Relaxed structures from a DFT study of gaseous Ru(MeCp); name: (methylcyclopentadienyl)ruthenium

They can include metastable forms and fragments. An ion may have rearranged or come apart. Learned potentials proposed many of the starting structures.

The neutral form of Ru(MeCp) (6 C, 7 H and 1 Ru atoms, doublet), relaxed in ωB97X-D3(BJ):
14
pbc="F F F"
Ru 1.149 -1.145 -0.716
C -0.804 -0.225 -0.904
C 0.08 0.514 -0.027
C 0.479 1.951 -0.204
C 0.384 -0.304 1.129
C -0.175 -1.59 0.884
C -0.91 -1.541 -0.372
H -1.283 0.161 -1.804
H 1.452 2.151 0.27
H 0.553 2.211 -1.271
H -0.265 2.623 0.256
H 0.944 0.012 2.009
H -0.118 -2.454 1.546
H -1.487 -2.363 -0.797

The cation of Ru(MeCp) (6 C, 7 H and 1 Ru atoms, charge +1, singlet), relaxed in ωB97X-D3(BJ):
14
pbc="F F F"
Ru -0.665 -1.582 -0.068
C 0.983 -0.404 -0.574
C -0.15 0.44 -0.295
C -0.795 1.402 -1.24
C -0.552 0.171 1.061
C 0.325 -0.823 1.61
C 1.276 -1.179 0.597
H 1.509 -0.463 -1.528
H -1.865 1.523 -1.018
H -0.676 1.078 -2.284
H -0.317 2.389 -1.137
H -1.401 0.627 1.572
H 0.262 -1.253 2.611
H 2.065 -1.926 0.692

The anion of Ru(MeCp) (6 C, 7 H and 1 Ru atoms, charge -1, triplet), relaxed in ωB97X-D3(BJ):
14
pbc="F F F"
Ru 1.139 -1.16 -0.719
C -0.825 -0.226 -0.885
C 0.077 0.514 -0.031
C 0.485 1.946 -0.232
C 0.386 -0.288 1.133
C -0.184 -1.576 0.909
C -0.931 -1.538 -0.335
H -1.297 0.145 -1.795
H 1.472 2.134 0.22
H 0.558 2.18 -1.306
H -0.241 2.642 0.225
H 0.976 0.03 1.993
H -0.109 -2.438 1.575
H -1.505 -2.367 -0.752
